Relaxed structures from a DFT study of the gas-phase reaction WCl5 + Si(OOH)(OSiH3)3 → W(OOSi(OSiH3)3)Cl4 + HCl; second reactant: a molecular model of a hydroperoxide, surface modeled: silica

They can include metastable forms and fragments. Learned potentials proposed many of the starting structures.

A free molecule (4 Cl, 9 H, 5 O, 4 Si and 1 W atoms, doublet), relaxed in ωB97X-D3(BJ):
23
pbc="F F F"
W 0.479 -1.896 -2.059
Cl 1.797 0.042 -1.933
Cl 1.005 -2.069 -4.239
Cl 1.901 -2.886 -0.616
Cl -0.751 -3.832 -2.183
O -1.09 -0.829 -1.92
O -0.798 -1.144 -0.541
Si -0.616 0.257 0.476
O -0.728 1.566 -0.408
Si -0.421 2.569 -1.684
H -0.626 1.849 -2.958
H 0.96 3.09 -1.578
H -1.389 3.687 -1.573
O 0.765 0.016 1.243
Si 2.322 0.569 1.382
H 3.259 -0.451 0.869
H 2.559 0.793 2.829
H 2.459 1.849 0.649
O -1.853 0.135 1.485
Si -2.224 -0.659 2.888
H -1.476 -0.045 4.011
H -1.852 -2.089 2.757
H -3.682 -0.52 3.103

The reactants' complex (5 Cl, 10 H, 5 O, 4 Si and 1 W atoms, doublet), relaxed in ωB97X-D3(BJ):
25
pbc="F F F"
W 1.029 0.534 2.605
Cl 3.072 0.865 1.641
Cl 1.546 1.79 4.385
Cl -1.139 0.099 3.436
Cl 0.09 2.241 1.379
Cl 1.675 -1.487 3.371
O -0.512 -1.725 1.093
H -1.089 -1.328 1.786
O 0.397 -0.644 0.852
Si 0.256 -0.345 -0.843
O 0.482 -1.754 -1.563
Si -0.284 -3.212 -1.709
H -0.019 -3.712 -3.078
H 0.259 -4.156 -0.707
H -1.743 -3.033 -1.509
O -1.206 0.238 -1.12
Si -2.556 1.013 -0.578
H -2.789 0.661 0.842
H -3.689 0.547 -1.411
H -2.383 2.475 -0.73
O 1.435 0.67 -1.179
Si 1.727 2.233 -1.632
H 2.466 2.19 -2.916
H 0.435 2.937 -1.821
H 2.54 2.902 -0.595
